Relaxed structures from a DFT study of P substituting for Ni at the (011) twin boundary in MnP-type NiSi

They can include metastable forms and reference structures, such as a clean host or a free molecule. Learned potentials proposed many of the starting structures, and made any amorphous part.

A slab (Ni79PSi80), relaxed in r2SCAN with the first 24 atoms held:
160
Lattice="5.111 6.4961 0 -5.111 6.4961 0 0 0 40.47" pbc="T T F"
Si -0.293 2.347 19.711
Si 0.298 5.595 19.711
Si -0.293 8.843 19.711
Si 0.298 12.091 19.711
Si -2.95 4.055 20.719
Si 2.161 4.055 20.719
Si -2.156 7.303 20.719
Si 2.955 7.303 20.719
Ni 1.278 2.13 21.662
Ni -1.276 2.772 21.68
Ni -1.273 5.379 21.662
Ni 3.838 5.378 21.662
Ni -3.829 6.02 21.68
Ni 1.282 6.02 21.68
Ni 1.278 8.627 21.662
Ni -1.276 9.268 21.68
Si -0.399 0.802 22.62
Si 0.404 4.05 22.62
Si -0.399 7.298 22.62
Si 0.404 10.546 22.62
Si -2.842 5.568 23.636
Si 2.269 5.568 23.636
Si -2.263 8.816 23.636
Si 2.848 8.816 23.636
Si -2.963 5.651 6.379
Si 2.167 5.85 6.41
Si 2.84 8.989 6.394
Si -2.123 9.052 6.423
Ni 1.289 3.881 7.086
Ni -3.79 7.671 7.123
Ni 3.859 7.057 7.212
Ni -1.35 7.06 7.26
Ni 1.256 10.296 7.319
Ni -1.315 10.978 7.445
Ni -1.379 4.454 7.528
Ni 1.332 7.719 7.587
Si -0.323 2.515 7.882
Si 0.322 5.773 8.099
Si -0.425 8.998 8.209
Si 0.409 12.305 8.185
Si 2.222 4.457 9.075
Si -2.583 7.469 9.104
Si 3.004 7.576 9.216
Si -2.858 4.194 9.277
Ni -1.271 5.661 9.927
Ni 3.919 5.585 9.986
Ni 1.24 8.796 9.976
P 1.294 2.682 10.121
Ni -1.039 2.878 10.236
Ni 1.308 6.262 10.216
Ni -1.372 9.392 10.29
Ni -3.799 5.981 10.407
Si -0.404 7.502 11.073
Si 0.336 10.593 11.113
Si -0.33 0.861 11.168
Si 0.235 4.574 11.253
Si 2.892 5.813 12.042
Si 2.246 9.055 12.027
Si -2.181 5.822 12.065
Si -2.934 9.078 12.22
Ni 1.235 7.132 12.836
Ni -1.23 3.866 12.891
Ni -3.871 7.104 12.896
Ni -1.241 10.379 12.875
Ni -1.306 7.705 13.189
Ni 3.788 7.697 13.21
Ni 1.324 10.943 13.174
Ni 1.322 4.479 13.251
Si 0.355 2.506 14.01
Si -0.363 5.78 14.017
Si 0.374 9.012 13.977
Si -0.36 12.25 13.996
Si 2.187 7.361 14.944
Si -2.198 4.125 14.961
Si 2.929 4.129 14.98
Si -2.91 7.369 14.969
Ni -1.244 2.173 15.733
Ni -3.871 5.422 15.735
Ni 1.238 5.421 15.748
Ni -1.229 8.673 15.732
Ni 1.319 2.756 16.088
Ni -1.315 6.006 16.092
Ni 3.799 6.009 16.085
Ni 1.316 9.249 16.07
Si 0.369 0.81 16.876
Si -0.369 4.053 16.88
Si 0.373 7.305 16.878
Si -0.36 10.554 16.877
Si -2.904 5.649 17.827
Si 2.21 5.65 17.829
Si -2.199 8.899 17.823
Si 2.904 8.896 17.822
Ni 1.243 3.717 18.599
Ni -1.237 6.967 18.6
Ni 3.875 6.968 18.6
Ni 1.242 10.213 18.599
Ni -1.334 4.27 18.982
Ni -3.772 7.519 18.976
Ni 1.339 7.518 18.983
Ni -1.332 10.767 18.979
Ni -1.215 4.238 24.355
Ni -3.89 7.487 24.355
Ni 1.221 7.487 24.355
Ni -1.215 10.735 24.355
Ni 1.318 3.692 24.743
Ni -1.312 6.94 24.743
Ni 3.799 6.94 24.743
Ni 1.318 10.188 24.743
Si -0.34 2.371 25.516
Si 0.346 5.62 25.516
Si -0.34 8.867 25.515
Si 0.346 12.116 25.516
Si -2.186 4.019 26.464
Si 2.926 4.019 26.464
Si -2.919 7.267 26.464
Si 2.192 7.267 26.464
Ni 1.244 2.716 27.267
Ni -1.238 5.964 27.267
Ni 3.873 5.964 27.267
Ni 1.244 9.212 27.267
Ni -1.315 2.134 27.596
Ni -3.79 5.382 27.597
Ni 1.322 5.382 27.596
Ni -1.315 8.63 27.596
Si 0.357 0.828 28.376
Si -0.351 4.076 28.377
Si 0.357 7.324 28.376
Si -0.351 10.572 28.377
Si -2.192 5.678 29.345
Si 2.919 5.678 29.345
Si -2.913 8.926 29.345
Si 2.198 8.926 29.345
Ni 1.252 4.368 30.131
Ni -1.246 7.616 30.132
Ni 3.865 7.616 30.132
Ni 1.252 10.864 30.131
Ni -1.32 3.787 30.439
Ni -3.785 7.036 30.439
Ni 1.326 7.036 30.439
Ni -1.32 10.284 30.439
Si 0.34 2.476 31.21
Si -0.333 5.724 31.21
Si 0.34 8.972 31.21
Si -0.333 12.22 31.21
Si -2.898 3.958 32.262
Si 2.213 3.958 32.262
Si -2.207 7.205 32.262
Si 2.904 7.205 32.262
Ni -1.205 2.646 32.953
Ni -3.899 5.894 32.953
Ni 1.212 5.894 32.954
Ni -1.206 9.142 32.953
Ni 1.279 2.011 33.19
Ni -1.272 5.259 33.189
Ni 3.839 5.259 33.19
Ni 1.279 8.507 33.19
Si -0.4 0.709 33.965
Si 0.406 3.957 33.965
Si -0.4 7.205 33.965
Si 0.406 10.453 33.966

A slab (Ni79PSi80), relaxed in r2SCAN with the first 24 atoms held:
160
Lattice="5.111 6.4961 0 -5.111 6.4961 0 0 0 40.47" pbc="T T F"
Si -0.293 2.347 19.711
Si 0.298 5.595 19.711
Si -0.293 8.843 19.711
Si 0.298 12.091 19.711
Si -2.95 4.055 20.719
Si 2.161 4.055 20.719
Si -2.156 7.303 20.719
Si 2.955 7.303 20.719
Ni 1.278 2.13 21.662
Ni -1.276 2.772 21.68
Ni -1.273 5.379 21.662
Ni 3.838 5.378 21.662
Ni -3.829 6.02 21.68
Ni 1.282 6.02 21.68
Ni 1.278 8.627 21.662
Ni -1.276 9.268 21.68
Si -0.399 0.802 22.62
Si 0.404 4.05 22.62
Si -0.399 7.298 22.62
Si 0.404 10.546 22.62
Si -2.842 5.568 23.636
Si 2.269 5.568 23.636
Si -2.263 8.816 23.636
Si 2.848 8.816 23.636
Si -2.956 5.705 6.502
Si 2.155 5.705 6.502
Si -2.151 8.954 6.503
Si 2.96 8.954 6.502
Ni 1.283 3.758 7.286
Ni -1.279 7.006 7.285
Ni 3.832 7.006 7.285
Ni 1.283 10.254 7.286
Ni -1.343 4.395 7.514
Ni -3.764 7.643 7.513
Ni 1.348 7.643 7.513
Ni -1.344 10.891 7.514
Si -0.348 2.458 8.21
Si 0.352 5.706 8.211
Si -0.347 8.954 8.21
Si 0.351 12.202 8.21
Si -2.886 4.221 9.261
Si 2.225 4.221 9.261
Si -2.221 7.468 9.261
Si 2.89 7.468 9.26
Ni 1.233 2.287 10.026
Ni -1.229 5.535 10.027
Ni 3.882 5.535 10.027
Ni 1.233 8.783 10.026
Ni -1.305 2.862 10.344
Ni -3.802 6.11 10.344
Ni 1.309 6.11 10.344
Ni -1.305 9.358 10.344
Si -0.356 0.925 11.129
Si 0.36 4.173 11.129
Si -0.355 7.421 11.129
Si 0.36 10.669 11.129
Si -2.198 5.814 12.093
Si 2.913 5.814 12.093
Si -2.909 9.062 12.092
Si 2.202 9.062 12.092
Ni -1.237 3.87 12.881
Ni -3.87 7.118 12.881
Ni 1.241 7.118 12.881
Ni -1.237 10.366 12.881
Ni 1.318 4.454 13.208
Ni -1.315 7.703 13.209
Ni 3.796 7.703 13.208
Ni 1.318 10.951 13.208
Si 0.364 2.51 13.998
Si -0.361 5.758 13.997
Si 0.365 9.007 13.998
Si -0.36 12.254 13.997
Si -2.194 4.118 14.961
Si 2.917 4.118 14.962
Si -2.913 7.366 14.962
Si 2.199 7.366 14.962
Ni -1.237 2.172 15.739
Ni -3.87 5.42 15.736
Ni 1.241 5.42 15.737
Ni -1.237 8.669 15.737
Ni 1.316 2.753 16.084
Ni -1.312 6 16.084
Ni 3.799 6.001 16.085
Ni 1.316 9.249 16.085
Si 0.368 0.805 16.875
Si -0.364 4.054 16.876
Si 0.368 7.301 16.875
Si -0.364 10.55 16.876
Si -2.904 5.648 17.824
Si 2.207 5.648 17.824
Si -2.203 8.897 17.825
Si 2.908 8.897 17.825
Ni 1.242 3.717 18.601
Ni -1.237 6.965 18.6
Ni 3.873 6.965 18.602
Ni 1.242 10.213 18.601
Ni -1.334 4.271 18.978
Ni -3.772 7.519 18.976
Ni 1.338 7.519 18.976
Ni -1.334 10.767 18.978
Ni -1.216 4.235 24.351
Ni -3.896 7.487 24.357
Ni 1.224 7.489 24.354
Ni -1.215 10.737 24.367
Ni 1.321 3.69 24.747
Ni -1.315 6.94 24.737
Ni 3.799 6.944 24.744
Ni 1.314 10.185 24.737
Si -0.34 2.372 25.539
Si 0.353 5.623 25.502
Si -0.346 8.863 25.508
Si 0.338 12.114 25.522
Si -2.204 4.015 26.457
Si 2.943 4.014 26.481
Si -2.938 7.258 26.459
Si 2.213 7.276 26.464
Ni -1.243 5.98 27.227
Ni 1.227 9.197 27.249
Ni 1.265 2.703 27.278
Ni 3.877 5.963 27.301
Ni -1.313 2.149 27.636
Ni -3.812 5.372 27.602
Ni 1.349 5.392 27.581
Ni -1.323 8.612 27.59
Si -0.314 4.107 28.269
Si 0.378 0.825 28.424
Si 0.348 7.313 28.369
Si -0.347 10.538 28.422
Si -2.226 5.669 29.304
Si 2.135 8.888 29.347
Si 2.908 5.636 29.365
Si -2.904 8.921 29.385
Ni -1.247 7.573 30.131
Ni 3.853 7.575 30.107
Ni -1.304 3.712 30.213
Ni 1.237 4.347 30.166
Ni 1.226 10.868 30.187
Ni 1.288 6.996 30.442
Ni -3.776 7.041 30.511
Ni -1.319 10.282 30.519
Si -0.428 5.627 31.199
Si 0.253 2.488 31.269
Si 0.33 8.938 31.284
Si -0.377 12.232 31.306
Si -2.635 3.77 32.022
Si 2.294 3.951 32.298
Si 2.891 7.098 32.281
Si -2.128 7.259 32.307
Ni -3.719 5.694 32.751
Ni 1.124 5.829 32.85
Ni -1.086 9.216 33.086
Ni 1.238 1.923 33.176
Ni 1.401 8.507 33.227
Ni -1.233 2.488 33.37
Ni -1.301 5.252 33.356
Si 4.802 6.789 33.733
Si 0.514 3.92 33.937
Si -0.304 7.237 33.989
P -0.121 11.026 34.22
Si -3.011 3.99 34.396
